Relaxed structures from a DFT study of these cases:
- the sublimation Ir2(C3H3N2)2(CO)4(s) → Ir2(C3H3N2)2(CO)4(g) (C3H3N2 has SMILES c1cn[n-]c1); molecular crystal, 4 formula units per primitive cell, hypothetical packing copied from the Rh analogue
- the sublimation 1/2 Ir2(C3H3N2)2(CO)4(s) → IrC5H3N2O2(g) (C3H3N2 has SMILES c1cn[n-]c1); molecular crystal, 4 formula units per primitive cell, hypothetical packing copied from the Rh analogue
- solid Ir2(C3H3N2)2(CO)4 (C3H3N2 has SMILES c1cn[n-]c1); molecular crystal, 4 formula units per primitive cell, hypothetical packing copied from the Rh analogue
- gaseous Ir2(C3H3N2)2(CO)4 (C3H3N2 has SMILES c1cn[n-]c1); 4 formula units per primitive cell, hypothetical packing copied from the Rh analogue
- gaseous IrC5H3N2O2, the monomer of Ir2(C3H3N2)2(CO)4 (C3H3N2 has SMILES c1cn[n-]c1); 4 formula units per primitive cell, hypothetical packing copied from the Rh analogue

They can include metastable forms, forms that only their symmetry keeps from distorting, and reference structures, such as a clean host or a free molecule. Many lattices were held, and may come from another functional.

The crystal (Ir2(C3H3N2)2(CO)4), relaxed in rev-vdW-DF2 with the lattice free:
{"group": "Pnma", "cell": {"a": 6.408, "b": 15.63, "c": 13.148}, "sites": [["C", "4c", 0.0325, 0.75, 0.7065], ["C", "4c", 0.0425, 0.75, 0.3495], ["C", "8d", 0.0335, 0.6794, 0.7712], ["C", "8d", 0.1024, 0.5754, 0.1222], ["C", "8d", 0.1546, 0.6793, 0.3845], ["C", "8d", 0.2052, 0.0793, 0.4447], ["H", "4c", 0.032, 0.75, 0.6238], ["H", "4c", 0.1025, 0.25, 0.6933], ["H", "8d", 0.0344, 0.6114, 0.7542], ["H", "8d", 0.1249, 0.6113, 0.375], ["Ir", "8d", 0.0717, 0.6376, 0.0024], ["N", "8d", 0.0322, 0.7063, 0.8689], ["N", "8d", 0.1773, 0.2063, 0.9377], ["O", "8d", 0.0639, 0.044, 0.4081], ["O", "8d", 0.1239, 0.5364, 0.1969]]}

A free molecule (10 C, 6 H, 2 Ir, 4 N and 4 O atoms), relaxed in rev-vdW-DF2:
26
pbc="F F F"
H 1.449 -3.516 2.551
H -0.095 -0.556 -4.544
H 2.915 -1.351 1.661
H -1.154 -2.835 1.928
H 1.896 0.602 -3.021
H -2.173 -0.882 -2.754
O 1.544 3.979 -1.081
O 2.401 2.336 2.856
O -3.847 2.013 -0.727
O -2.99 0.371 3.21
C 1.432 2.947 -0.558
C 1.958 1.939 1.858
C -3.041 1.317 -0.265
C -2.515 0.309 2.152
C 1.088 -2.612 2.074
C -0.124 -0.289 -3.494
C 1.845 -1.527 1.627
C -0.233 -2.284 1.763
C 0.895 0.294 -2.738
C -1.183 -0.464 -2.601
N 1.021 -0.614 1.073
N -0.257 -1.08 1.157
N 0.468 0.446 -1.467
N -0.81 -0.02 -1.384
Ir 1.253 1.285 0.263
Ir -1.744 0.192 0.46

A free molecule (10 C, 6 H, 2 Ir, 4 N and 4 O atoms), relaxed in rev-vdW-DF2:
26
pbc="F F F"
H 0.769 -1.712 -4.174
H 0.92 4.437 0.643
H 2.442 -1.788 -1.978
H -1.616 -0.779 -3.139
H 2.542 2.273 1.203
H -1.516 3.282 0.041
O 1.798 -0.403 3.99
O 1.714 -3.83 1.305
O -3.518 0.919 2.468
O -3.602 -2.508 -0.216
C 1.561 -0.587 2.867
C 1.509 -2.69 1.22
C -2.859 0.512 1.602
C -2.911 -1.591 -0.045
C 0.542 -1.444 -3.148
C 0.66 3.384 0.633
C 1.402 -1.485 -2.049
C -0.67 -0.97 -2.642
C 1.495 2.301 0.916
C -0.577 2.817 0.323
N 0.741 -1.05 -0.957
N -0.533 -0.734 -1.322
N 0.795 1.157 0.772
N -0.479 1.474 0.408
Ir 1.18 -0.863 1.065
Ir -1.791 -0.124 0.214

A free molecule (5 C, 3 H, 1 Ir, 2 N and 2 O atoms), relaxed in rev-vdW-DF2:
13
pbc="F F F"
H 0.243 2.835 0.659
H -2.077 2.207 2.021
H -2.46 -0.479 1.499
O 3.384 -0.589 -2.423
O 0.755 -3.81 -1.606
C 2.404 -0.734 -1.812
C 0.813 -2.684 -1.318
N 0.17 0.786 0.115
C -0.281 1.887 0.734
C -1.458 1.55 1.419
C -1.67 0.186 1.165
N -0.675 -0.249 0.377
Ir 0.853 -0.906 -0.83
